Relaxed structures from a DFT study of InMe3 adsorbed on GaN(0001), with NH2 on three in four of the top Ga atoms and NH3 on the rest

They can include metastable forms and reference structures, such as a clean host or a free molecule. Learned potentials proposed many of the starting structures, and made any amorphous part.

A slab (C3Ga48H45InN60), relaxed in r2SCAN+rVV10 with the first 57 atoms held:
157
Lattice="11.0056 0 0 -5.5028 9.5311 0 0 0 33" pbc="T T F"
H 1.828 0.011 5
H -0.904 1.588 5
H 1.828 3.165 5
H 7.331 3.188 5
H 4.598 4.766 5
H 7.33 6.342 5
H 1.827 6.365 5
H -0.904 7.942 5
H 1.828 9.52 5
N 7.339 0.003 6.02
N 4.586 1.588 5.954
N 10.085 1.588 6.02
N 1.836 3.18 6.02
N 7.339 3.174 6.02
N -0.917 4.766 5.954
N 4.582 4.766 6.02
N -3.667 6.357 6.02
N 1.836 6.351 6.02
N -0.921 7.942 6.02
N 4.586 7.943 5.954
N -3.667 9.528 6.02
Ga 3.708 0.068 6.603
Ga 0.917 1.588 6.64
Ga 6.341 1.589 6.604
Ga 3.708 3.109 6.603
Ga -1.795 3.245 6.604
Ga 0.839 4.766 6.603
Ga 6.42 4.766 6.64
Ga -1.795 6.286 6.603
Ga 3.708 6.422 6.603
Ga 0.917 7.943 6.64
Ga 6.342 7.943 6.603
Ga 3.708 9.463 6.604
N 3.668 0 8.56
N 9.171 0 8.56
N 0.917 1.589 8.56
N 6.42 1.589 8.56
N -1.834 3.177 8.56
N 3.668 3.177 8.56
N 0.917 4.766 8.56
N 6.42 4.766 8.56
N -1.834 6.354 8.56
N 3.668 6.354 8.56
N -4.586 7.943 8.56
N 0.917 7.943 8.56
Ga 1.834 0 9.198
Ga 7.337 0 9.198
Ga -0.917 1.589 9.198
Ga 4.586 1.589 9.198
Ga 1.834 3.177 9.198
Ga 7.337 3.177 9.198
Ga -0.917 4.766 9.198
Ga 4.586 4.766 9.198
Ga -3.668 6.354 9.198
Ga 1.834 6.354 9.198
Ga -0.917 7.943 9.198
Ga 4.586 7.943 9.198
N 1.837 0.004 11.141
N -0.912 1.587 11.135
N 4.586 1.587 11.144
N 1.829 3.174 11.139
N 7.336 3.183 11.138
N -0.917 4.765 11.148
N 4.591 4.766 11.138
N 1.831 6.359 11.139
N 7.335 6.351 11.142
N -0.914 7.939 11.146
N 4.587 7.942 11.147
N 1.827 9.527 11.136
Ga 9.163 0.006 11.775
Ga 0.917 1.586 11.802
Ga 6.426 1.592 11.781
Ga 3.666 3.181 11.778
Ga 9.171 3.169 11.782
Ga 0.922 4.768 11.786
Ga 6.42 4.766 11.806
Ga 3.664 6.347 11.779
Ga -1.84 6.353 11.792
Ga -4.577 7.945 11.785
Ga 0.918 7.942 11.805
Ga -1.833 9.527 11.79
N 9.156 0.008 13.711
N 0.917 1.583 13.739
N 6.43 1.595 13.721
N 3.666 3.184 13.714
N 9.174 3.162 13.722
N 0.928 4.775 13.733
N 6.42 4.767 13.745
N -1.845 6.347 13.744
N 3.663 6.345 13.726
N 0.919 7.941 13.749
N -4.576 7.952 13.734
N -1.825 9.527 13.741
Ga 4.593 1.601 14.294
Ga -0.914 4.753 14.297
Ga 4.579 7.947 14.26
Ga 1.845 0.011 14.406
Ga 7.33 0.003 14.397
Ga 10.093 1.576 14.395
Ga 1.836 3.173 14.389
Ga 7.342 3.184 14.397
Ga 4.587 4.759 14.403
Ga 1.846 6.363 14.403
Ga 7.32 6.355 14.409
Ga -0.914 7.93 14.394
N 4.518 7.982 16.234
N 1.999 0.145 16.304
N 7.186 0.06 16.304
N 10.101 1.387 16.305
N 4.636 1.693 16.284
N 1.701 3.166 16.288
N 7.46 3.255 16.309
N -0.919 4.596 16.288
N 4.608 4.655 16.31
N 7.116 6.394 16.306
N -0.86 7.706 16.284
N 1.775 6.323 16.372
H 4.676 2.698 16.546
H 0.837 6.737 16.508
H 4.553 8.979 16.529
H 5.475 1.186 16.605
H 1.81 2.19 16.573
H -0.088 4.033 16.552
H -1.801 4.117 16.556
H 1.619 5.332 16.563
H 5.368 5.265 16.618
H 5.306 7.451 16.613
H 3.657 7.551 16.576
H 8.056 0.353 16.74
H 3.778 1.278 16.658
H -0.083 1.845 16.69
H 9.329 1.903 16.718
H 7.366 2.316 16.69
H 6.645 3.739 16.678
H 3.78 5.078 16.72
H -0.855 5.516 16.725
H -3.645 7.275 16.742
H -1.739 7.376 16.666
H 1.517 8.668 16.69
H -2.828 9.028 16.692
H 1.147 0.074 16.85
H 2.477 3.627 16.753
H 7.555 5.647 16.833
H -0.545 8.476 16.862
H 4.946 6.649 18.732
H 0.625 8.921 18.829
H 0.902 4.066 18.919
In 2.152 6.572 18.879
H 4.363 8.316 18.962
H 2.651 3.834 19.077
H -0.45 7.529 19.103
C 4.198 7.271 19.227
C 0.525 7.959 19.337
C 1.812 4.471 19.365
H 4.359 7.174 20.304
H 0.554 8.153 20.412
H 1.708 4.405 20.451

A slab (C3Ga48H45InN60), relaxed in r2SCAN+rVV10 with the first 57 atoms held:
157
Lattice="11.0056 0 0 -5.5028 9.5311 0 0 0 33" pbc="T T F"
H 1.828 0.011 5
H -0.904 1.588 5
H 1.828 3.165 5
H 7.331 3.188 5
H 4.598 4.766 5
H 7.33 6.342 5
H 1.827 6.365 5
H -0.904 7.942 5
H 1.828 9.52 5
N 7.339 0.003 6.02
N 4.586 1.588 5.954
N 10.085 1.588 6.02
N 1.836 3.18 6.02
N 7.339 3.174 6.02
N -0.917 4.766 5.954
N 4.582 4.766 6.02
N -3.667 6.357 6.02
N 1.836 6.351 6.02
N -0.921 7.942 6.02
N 4.586 7.943 5.954
N -3.667 9.528 6.02
Ga 3.708 0.068 6.603
Ga 0.917 1.588 6.64
Ga 6.341 1.589 6.604
Ga 3.708 3.109 6.603
Ga -1.795 3.245 6.604
Ga 0.839 4.766 6.603
Ga 6.42 4.766 6.64
Ga -1.795 6.286 6.603
Ga 3.708 6.422 6.603
Ga 0.917 7.943 6.64
Ga 6.342 7.943 6.603
Ga 3.708 9.463 6.604
N 3.668 0 8.56
N 9.171 0 8.56
N 0.917 1.589 8.56
N 6.42 1.589 8.56
N -1.834 3.177 8.56
N 3.668 3.177 8.56
N 0.917 4.766 8.56
N 6.42 4.766 8.56
N -1.834 6.354 8.56
N 3.668 6.354 8.56
N -4.586 7.943 8.56
N 0.917 7.943 8.56
Ga 1.834 0 9.198
Ga 7.337 0 9.198
Ga -0.917 1.589 9.198
Ga 4.586 1.589 9.198
Ga 1.834 3.177 9.198
Ga 7.337 3.177 9.198
Ga -0.917 4.766 9.198
Ga 4.586 4.766 9.198
Ga -3.668 6.354 9.198
Ga 1.834 6.354 9.198
Ga -0.917 7.943 9.198
Ga 4.586 7.943 9.198
N 1.836 0.004 11.145
N -0.91 1.586 11.137
N 4.586 1.588 11.148
N 1.833 3.173 11.138
N 7.337 3.183 11.136
N -0.918 4.767 11.147
N 4.591 4.762 11.139
N 1.831 6.359 11.138
N 7.334 6.353 11.142
N -0.915 7.941 11.143
N 4.587 7.943 11.143
N 1.83 9.529 11.136
Ga 9.166 0.003 11.779
Ga 0.918 1.59 11.803
Ga 6.428 1.593 11.782
Ga 3.665 3.18 11.786
Ga 9.171 3.169 11.778
Ga 0.924 4.764 11.779
Ga 6.422 4.766 11.803
Ga 3.667 6.348 11.776
Ga -1.84 6.358 11.79
Ga -4.583 7.945 11.788
Ga 0.916 7.945 11.802
Ga -1.832 9.527 11.792
N 9.161 0.005 13.717
N 0.921 1.592 13.745
N 6.434 1.6 13.722
N 3.658 3.182 13.732
N 9.175 3.162 13.717
N 0.926 4.763 13.724
N 6.424 4.767 13.741
N 3.666 6.345 13.711
N -1.845 6.354 13.741
N 0.914 7.945 13.739
N -4.587 7.952 13.738
N -1.825 9.524 13.745
Ga 4.595 1.596 14.296
Ga -0.914 4.756 14.277
Ga 4.571 7.941 14.291
Ga 1.842 0.007 14.394
Ga 7.329 0.002 14.395
Ga 10.093 1.578 14.391
Ga 1.823 3.183 14.402
Ga 7.348 3.188 14.399
Ga 4.588 4.767 14.393
Ga 1.839 6.359 14.387
Ga 7.32 6.357 14.405
Ga -0.909 7.928 14.409
N 7.202 0.075 16.307
N 1.975 0.165 16.286
N 10.124 1.425 16.296
N 4.741 1.661 16.283
N 7.507 3.308 16.306
N -0.885 4.699 16.265
N 4.644 4.665 16.302
N 7.12 6.426 16.303
N 1.913 6.463 16.282
N -0.853 7.729 16.309
N 4.458 7.942 16.278
N 1.917 3.147 16.37
H 5.604 1.138 16.543
H 2.015 2.127 16.509
H 2.863 3.496 16.535
H 3.557 7.484 16.532
H 4.813 2.656 16.56
H -1.765 4.239 16.57
H -0.08 4.162 16.596
H 5.442 5.242 16.581
H -0.809 5.657 16.621
H 1.005 6.811 16.596
H 4.481 8.925 16.594
H 8.055 0.472 16.694
H 3.926 1.258 16.742
H -0.01 1.783 16.674
H 9.422 2.018 16.728
H 7.46 2.389 16.737
H 6.697 3.787 16.689
H 3.859 5.138 16.739
H 1.996 5.559 16.735
H -3.672 7.34 16.683
H 5.238 7.403 16.663
H -1.751 7.51 16.721
H 1.692 8.659 16.677
H -2.805 9.118 16.696
H 1.132 0.055 16.837
H 7.621 5.731 16.845
H -0.442 8.49 16.839
H 2.622 0.768 18.872
H -0.934 2.211 18.885
In 1.616 3.383 18.876
H -1.127 3.977 18.933
H 3.472 5.48 18.902
H 3.972 1.914 19.046
H 1.85 6.186 19.032
C 2.94 1.703 19.337
C -0.521 3.139 19.28
C 2.476 5.344 19.328
H 2.935 1.552 20.419
H -0.616 3.1 20.369
H 2.582 5.37 20.416

The free adsorbate (C3H9In), relaxed in r2SCAN+rVV10:
13
C3H9In
In 0 -0.001 -0.011
C 1.664 -1.392 0.011
H 1.559 -2.12 -0.795
H 1.666 -1.944 0.952
H 2.622 -0.884 -0.095
C 0.373 2.136 0.027
H 1.074 2.411 -0.761
H 0.829 2.411 0.98
H -0.543 2.712 -0.097
C -2.037 -0.745 -0.05
H -2.571 -0.328 -0.905
H -2.074 -1.832 -0.108
H -2.564 -0.424 0.851
